Relaxed structures from a DFT study of Si on Ge's site next to interstitial H in Ge (Fd-3m); at the measured lattice

They can include metastable forms, forms that only their symmetry keeps from distorting, and reference structures, such as a clean host or a free molecule. Many lattices were held, and may come from another functional. Learned potentials proposed many of the starting structures, and made any amorphous part.

A supercell with the defect (63 Ge, 1 H and 1 Si atoms, charge -1), relaxed in r2SCAN:
65
Lattice="-11.3141 0.0001 0 -0.0001 11.3155 0 0 0 -11.3156" pbc="T T T"
Ge -10.567 0.7 -10.602
Ge -4.93 0.725 -10.626
Ge -7.743 3.542 -10.608
Ge -2.129 3.576 -10.602
Ge -10.601 6.4 -10.608
Ge -4.945 6.372 -10.601
Ge -7.771 9.198 -10.601
Ge -2.103 9.213 -10.626
Ge -6.35 2.12 -9.194
Ge -0.688 2.141 -9.22
Ge -3.558 4.948 -9.171
Ge -9.184 4.959 -9.209
Ge -6.365 7.779 -9.186
Ge -0.709 7.794 -9.194
Ge -9.195 10.586 -9.171
Ge -3.522 10.622 -9.208
Ge -7.772 0.699 -7.784
Ge -2.104 0.725 -7.8
Ge -10.598 3.544 -7.784
Ge -4.978 3.531 -7.752
Ge -7.784 6.36 -7.765
Ge -2.129 6.371 -7.784
Ge -10.612 9.166 -7.752
Ge -4.941 9.202 -7.788
Ge -9.169 2.134 -6.374
Ge -3.535 2.12 -6.38
Ge -0.695 4.974 -6.374
Ge -3.543 7.779 -6.364
Ge -6.365 10.601 -6.364
Ge -0.709 10.609 -6.38
Ge -6.4 4.932 -6.329
Ge -9.211 7.744 -6.33
Ge -10.602 0.706 -4.985
Ge -4.945 0.7 -4.958
Ge -2.122 3.541 -4.985
Ge -2.129 9.198 -4.958
Ge -7.842 3.558 -4.887
Ge -10.585 6.301 -4.888
Ge -4.965 6.36 -4.946
Ge -7.783 9.178 -4.946
Ge -6.355 2.134 -3.56
Ge -0.72 2.108 -3.6
Ge -0.695 7.788 -3.56
Ge -3.521 4.959 -3.545
Ge -6.399 7.744 -3.517
Ge -9.184 10.623 -3.545
Ge -3.559 10.585 -3.533
Ge -9.378 4.765 -3.35
Ge -2.129 0.699 -2.161
Ge -7.744 0.706 -2.128
Ge -4.946 3.545 -2.131
Ge -7.842 6.302 -2.143
Ge -2.123 6.4 -2.128
Ge -10.598 9.198 -2.131
Ge -4.978 9.166 -2.117
Si -10.893 3.25 -1.836
H -0.476 2.353 -0.938
Ge -9.127 2.108 -0.695
Ge -3.511 2.141 -0.726
Ge -6.355 4.974 -0.719
Ge -0.72 5.016 -0.694
Ge -9.169 7.789 -0.719
Ge -3.535 7.795 -0.706
Ge -6.349 10.609 -0.706
Ge -0.688 10.633 -0.726

A supercell with the defect (63 Ge, 1 H and 1 Si atoms, charge -1), relaxed in HSE06:
65
Lattice="-11.3141 0.0001 0 -0.0001 11.3155 0 0 0 -11.3156" pbc="T T T"
Ge -10.569 0.706 -10.608
Ge -4.933 0.722 -10.623
Ge -7.746 3.543 -10.606
Ge -2.122 3.574 -10.608
Ge -10.6 6.398 -10.606
Ge -4.945 6.371 -10.604
Ge -7.772 9.198 -10.604
Ge -2.107 9.211 -10.623
Ge -6.349 2.123 -9.194
Ge -0.691 2.138 -9.219
Ge -9.187 4.956 -9.205
Ge -3.55 4.95 -9.179
Ge -6.364 7.78 -9.19
Ge -0.706 7.794 -9.194
Ge -9.193 10.593 -9.179
Ge -3.526 10.618 -9.204
Ge -7.772 0.702 -7.784
Ge -2.107 0.721 -7.797
Ge -10.603 3.54 -7.781
Ge -4.973 3.537 -7.757
Ge -7.782 6.361 -7.768
Ge -2.126 6.371 -7.784
Ge -10.606 9.171 -7.757
Ge -4.945 9.199 -7.785
Ge -9.17 2.134 -6.372
Ge -3.535 2.122 -6.38
Ge -0.695 4.973 -6.371
Ge -3.539 7.779 -6.365
Ge -6.364 10.605 -6.365
Ge -0.706 10.609 -6.38
Ge -6.398 4.934 -6.332
Ge -9.209 7.746 -6.332
Ge -10.6 0.705 -4.983
Ge -4.946 0.703 -4.957
Ge -2.124 3.543 -4.983
Ge -2.126 9.198 -4.957
Ge -7.842 3.56 -4.887
Ge -10.582 6.301 -4.887
Ge -4.962 6.361 -4.947
Ge -7.782 9.181 -4.947
Ge -6.358 2.134 -3.559
Ge -0.717 2.112 -3.602
Ge -0.695 7.786 -3.56
Ge -3.525 4.956 -3.542
Ge -6.397 7.746 -3.52
Ge -9.187 10.619 -3.542
Ge -3.551 10.593 -3.536
Ge -9.382 4.761 -3.346
Ge -2.123 0.706 -2.159
Ge -7.746 0.705 -2.129
Ge -4.949 3.54 -2.126
Ge -7.842 6.301 -2.146
Ge -2.124 6.398 -2.129
Ge -10.603 9.195 -2.126
Ge -4.973 9.171 -2.122
Si -10.9 3.243 -1.829
H -0.489 2.338 -0.924
Ge -9.126 2.112 -0.698
Ge -3.511 2.138 -0.723
Ge -6.357 4.974 -0.719
Ge -0.717 5.018 -0.698
Ge -9.169 7.786 -0.719
Ge -3.535 7.795 -0.708
Ge -6.349 10.609 -0.708
Ge -0.691 10.633 -0.723

A supercell with the defect (63 Ge, 1 H and 1 Si atoms, charge -1), relaxed in PBEsol:
65
Lattice="-11.3141 0.0001 0 -0.0001 11.3155 0 0 0 -11.3156" pbc="T T T"
Ge -10.57 0.708 -10.61
Ge -4.933 0.722 -10.623
Ge -7.743 3.543 -10.605
Ge -2.121 3.573 -10.61
Ge -10.599 6.4 -10.605
Ge -4.944 6.373 -10.604
Ge -7.771 9.199 -10.604
Ge -2.107 9.211 -10.623
Ge -6.348 2.123 -9.194
Ge -0.691 2.138 -9.22
Ge -9.187 4.956 -9.205
Ge -3.55 4.95 -9.18
Ge -6.364 7.779 -9.19
Ge -0.705 7.796 -9.194
Ge -9.193 10.594 -9.18
Ge -3.527 10.617 -9.203
Ge -7.771 0.702 -7.785
Ge -2.107 0.721 -7.798
Ge -10.603 3.54 -7.781
Ge -4.974 3.536 -7.755
Ge -7.783 6.36 -7.767
Ge -2.127 6.372 -7.785
Ge -10.607 9.169 -7.755
Ge -4.946 9.198 -7.784
Ge -9.168 2.134 -6.372
Ge -3.534 2.123 -6.382
Ge -0.695 4.975 -6.372
Ge -3.539 7.779 -6.364
Ge -6.364 10.604 -6.364
Ge -0.706 10.609 -6.382
Ge -6.4 4.933 -6.329
Ge -9.21 7.743 -6.329
Ge -10.6 0.704 -4.985
Ge -4.944 0.702 -4.958
Ge -2.125 3.543 -4.985
Ge -2.126 9.199 -4.958
Ge -7.847 3.559 -4.883
Ge -10.584 6.296 -4.883
Ge -4.964 6.36 -4.946
Ge -7.783 9.18 -4.946
Ge -6.357 2.134 -3.561
Ge -0.716 2.113 -3.605
Ge -0.695 7.787 -3.561
Ge -3.525 4.956 -3.542
Ge -6.399 7.744 -3.518
Ge -9.187 10.619 -3.542
Ge -3.55 10.594 -3.535
Ge -9.391 4.752 -3.337
Ge -2.121 0.707 -2.158
Ge -7.744 0.703 -2.13
Ge -4.95 3.54 -2.126
Ge -7.846 6.297 -2.144
Ge -2.125 6.399 -2.13
Ge -10.603 9.194 -2.126
Ge -4.975 9.169 -2.122
Si -10.89 3.253 -1.839
H -0.495 2.336 -0.919
Ge -9.122 2.113 -0.699
Ge -3.51 2.138 -0.723
Ge -6.356 4.976 -0.719
Ge -0.716 5.021 -0.699
Ge -9.167 7.788 -0.719
Ge -3.535 7.796 -0.709
Ge -6.347 10.609 -0.709
Ge -0.69 10.633 -0.723

A supercell with the defect (63 Ge, 1 H and 1 Si atoms, charge -1), relaxed in RPBE:
65
Lattice="-11.3141 0.0001 0 -0.0001 11.3155 0 0 0 -11.3156" pbc="T T T"
Ge -10.563 0.706 -10.608
Ge -4.93 0.724 -10.625
Ge -7.741 3.548 -10.608
Ge -2.122 3.58 -10.608
Ge -10.595 6.402 -10.608
Ge -4.943 6.374 -10.604
Ge -7.77 9.201 -10.604
Ge -2.105 9.214 -10.625
Ge -6.348 2.122 -9.196
Ge -0.69 2.139 -9.223
Ge -3.555 4.949 -9.174
Ge -9.187 4.956 -9.205
Ge -6.364 7.78 -9.19
Ge -0.707 7.795 -9.196
Ge -9.194 10.589 -9.174
Ge -3.526 10.618 -9.204
Ge -7.771 0.702 -7.786
Ge -2.105 0.723 -7.801
Ge -10.603 3.54 -7.781
Ge -4.979 3.535 -7.751
Ge -7.782 6.361 -7.768
Ge -2.126 6.373 -7.786
Ge -10.608 9.165 -7.751
Ge -4.944 9.199 -7.785
Ge -9.164 2.138 -6.373
Ge -3.533 2.122 -6.381
Ge -0.691 4.979 -6.373
Ge -3.539 7.78 -6.365
Ge -6.364 10.605 -6.365
Ge -0.707 10.611 -6.382
Ge -6.404 4.934 -6.325
Ge -9.209 7.739 -6.325
Ge -10.595 0.706 -4.987
Ge -4.943 0.703 -4.959
Ge -2.122 3.548 -4.987
Ge -2.126 9.201 -4.959
Ge -7.854 3.567 -4.876
Ge -10.576 6.289 -4.876
Ge -4.962 6.361 -4.947
Ge -7.782 9.182 -4.947
Ge -6.356 2.137 -3.565
Ge -0.713 2.116 -3.608
Ge -0.691 7.788 -3.565
Ge -3.525 4.956 -3.542
Ge -6.404 7.74 -3.52
Ge -9.187 10.619 -3.542
Ge -3.556 10.588 -3.534
Ge -9.409 4.734 -3.319
Ge -2.123 0.706 -2.165
Ge -7.854 6.29 -2.152
Ge -7.741 0.706 -2.135
Ge -4.949 3.54 -2.126
Ge -2.123 6.402 -2.135
Ge -10.603 9.195 -2.126
Ge -4.979 9.165 -2.121
Si -10.906 3.237 -1.823
H -0.498 2.329 -0.915
Ge -9.119 2.116 -0.702
Ge -3.507 2.139 -0.724
Ge -6.355 4.98 -0.723
Ge -0.712 5.024 -0.702
Ge -9.163 7.788 -0.722
Ge -3.533 7.796 -0.708
Ge -6.348 10.611 -0.708
Ge -0.689 10.637 -0.724
